Relaxed structures: Pnnm Bi2O2S(021) on P63/mmc InSe(0001)

1 cell of Bi2O2S(021) on 4 of InSe(0001), with [100] along [11-20]; the film is strained by +4.0% and −1.6% in the plane and −0.4% along its normal. The learned potential PET-MAD placed the film on the substrate, for up to three pairs of terminations. DFT then relaxed up to 6 Å on each side of the interface, with the rest of the substrate held and the rest of the film rigid, and the same atoms of each slab alone.

The interface (28 Bi, 24 In, 28 O, 14 S and 24 Se atoms), relaxed in r2SCAN+rVV10:
118
Lattice="4.0256 0 0 0 13.9452 0 0 0 60.48" pbc="T T F"
Se 0.006 2.33 6.832
Se 2.019 5.816 6.832
Se 0.006 9.303 6.832
Se 2.019 12.789 6.832
In 2.019 1.17 8.101
In 0.006 4.656 8.101
In 2.019 8.142 8.101
In 0.006 11.629 8.101
In 2.013 1.162 10.899
In 0 4.648 10.899
In 2.013 8.135 10.899
In 0 11.621 10.899
Se 0 2.324 12.167
Se 2.013 5.81 12.167
Se 0 9.297 12.167
Se 2.013 12.783 12.167
Se 2.013 1.162 15.296
Se 0 4.648 15.296
Se 2.013 8.135 15.296
Se 0 11.621 15.296
In 0 2.324 16.564
In 2.013 5.81 16.564
In 0 9.297 16.564
In 2.013 12.783 16.564
In 0 2.324 19.355
In 2.013 5.81 19.355
In 0 9.297 19.355
In 2.013 12.783 19.355
Se 2.013 1.162 20.622
Se 0 4.648 20.622
Se 2.013 8.135 20.622
Se 0 11.621 20.622
Se 0 2.324 23.751
Se 2.013 5.81 23.751
Se 0 9.297 23.751
Se 2.013 12.783 23.751
In 2.012 1.175 25.026
In 0 4.65 25.036
In 2.013 8.137 25.034
In 0.001 11.611 24.962
In 0.011 11.517 27.697
In 2.024 1.217 27.821
In 0.011 4.634 27.85
In 2.023 8.132 27.839
Se 2.024 12.743 28.889
Se 0.007 2.313 29.141
Se 2.024 5.811 29.116
Se 0.011 9.293 29.117
Bi 3.901 12.167 31.668
O 2.171 10.908 32.029
S 2.175 0.202 32.244
O 1.643 3.82 32.269
Bi 3.31 2.756 32.955
Bi 1.604 5.839 33.166
O 3.657 4.948 33.762
S 0.021 8.408 33.808
O 0.125 11.771 33.759
Bi 2.191 10.459 34.101
Bi 0.266 13.738 34.837
S 2.148 2.332 35.334
O 1.658 5.775 35.344
O 2.208 12.827 35.474
Bi 3.528 4.856 36.079
Bi 1.363 8.051 36.387
O 3.657 6.877 37.014
S 3.918 10.242 37.112
O 0.196 13.751 37.097
Bi 2.333 12.741 37.699
Bi 0.325 1.928 37.967
O 2.182 0.895 38.617
S 1.905 4.335 38.63
O 1.622 7.804 38.652
Bi 3.482 6.791 39.306
Bi 1.466 9.92 39.569
O 3.636 8.89 40.221
S 3.922 12.337 40.239
O 0.172 1.852 40.257
Bi 2.333 0.837 40.91
Bi 0.325 3.969 41.178
O 2.182 2.936 41.828
S 1.905 6.376 41.841
O 1.622 9.845 41.863
Bi 3.482 8.833 42.517
Bi 1.466 11.961 42.78
O 3.636 10.932 43.432
S 3.922 0.433 43.45
O 0.172 3.894 43.468
Bi 2.333 2.879 44.121
Bi 0.325 6.011 44.389
O 2.182 4.978 45.04
S 1.905 8.418 45.052
O 1.622 11.887 45.074
Bi 3.482 10.875 45.728
Bi 1.466 0.058 45.991
O 3.636 12.974 46.643
S 3.922 2.475 46.661
O 0.172 5.936 46.679
Bi 2.333 4.921 47.332
Bi 0.325 8.053 47.6
O 2.182 7.02 48.251
S 1.905 10.46 48.263
O 1.622 13.929 48.285
Bi 3.338 12.75 48.968
Bi 1.463 2.001 49.169
O 3.604 1.081 49.895
S 0.07 4.555 49.934
O 0.192 8.013 49.87
Bi 2.39 6.999 50.531
Bi 0.348 10.217 51.097
S 1.825 12.552 51.357
O 1.563 1.919 51.501
O 2.193 9.055 51.559
Bi 3.551 0.933 52.072
Bi 1.235 4.004 52.322
O 3.538 2.986 52.95
S 3.988 6.697 53.04
O 0.185 9.942 53.228
Bi 2.496 8.739 53.668

The strained slab of Pnnm Bi2O2S(021) alone (28 Bi, 28 O and 14 S atoms), relaxed in r2SCAN+rVV10:
70
Lattice="4.0256 0 0 0 13.9452 0 0 0 35.84" pbc="T T F"
Bi 3.904 12.165 6.888
O 2.207 10.881 7.263
S 2.196 0.167 7.466
O 1.632 3.789 7.62
Bi 3.309 2.732 8.277
Bi 1.601 5.812 8.486
O 0.15 11.761 8.968
O 3.655 4.927 9.076
S 0.043 8.391 9.101
Bi 2.209 10.445 9.333
Bi 0.29 13.704 10.109
S 2.165 2.281 10.644
O 1.658 5.748 10.655
O 2.225 12.789 10.742
Bi 3.536 4.84 11.393
Bi 1.372 8.048 11.672
O 3.665 6.862 12.298
S 3.926 10.226 12.396
O 0.207 13.726 12.367
Bi 2.342 12.717 12.982
Bi 0.334 1.904 13.25
O 2.192 0.871 13.9
S 1.914 4.311 13.913
O 1.632 7.78 13.935
Bi 3.492 6.768 14.589
Bi 1.476 9.896 14.852
O 0.181 1.828 15.54
O 3.646 8.867 15.504
S 3.932 12.313 15.522
Bi 2.342 0.814 16.193
Bi 0.334 3.946 16.461
O 2.192 2.913 17.111
S 1.914 6.353 17.124
O 1.632 9.822 17.146
Bi 3.492 8.809 17.8
Bi 1.476 11.938 18.063
S 3.932 0.41 18.733
O 3.646 10.908 18.715
O 0.181 3.87 18.751
Bi 2.342 2.855 19.404
Bi 0.334 5.987 19.672
O 2.192 4.955 20.323
S 1.914 8.394 20.335
O 1.632 11.863 20.357
Bi 3.492 10.851 21.011
Bi 1.476 0.034 21.274
S 3.932 2.451 21.944
O 3.646 12.95 21.926
O 0.181 5.912 21.962
Bi 2.342 4.897 22.615
Bi 0.334 8.029 22.883
O 2.192 6.996 23.534
S 1.914 10.436 23.546
O 1.632 13.905 23.568
Bi 3.348 12.727 24.251
Bi 1.473 1.977 24.452
O 3.613 1.058 25.178
S 0.08 4.532 25.217
O 0.201 7.99 25.153
Bi 2.4 6.975 25.814
Bi 0.358 10.193 26.38
S 1.835 12.528 26.64
O 1.573 1.895 26.784
O 2.203 9.031 26.842
Bi 3.561 0.91 27.355
Bi 1.244 3.981 27.605
O 3.548 2.962 28.233
S 3.997 6.673 28.323
O 0.194 9.919 28.511
Bi 2.505 8.715 28.951
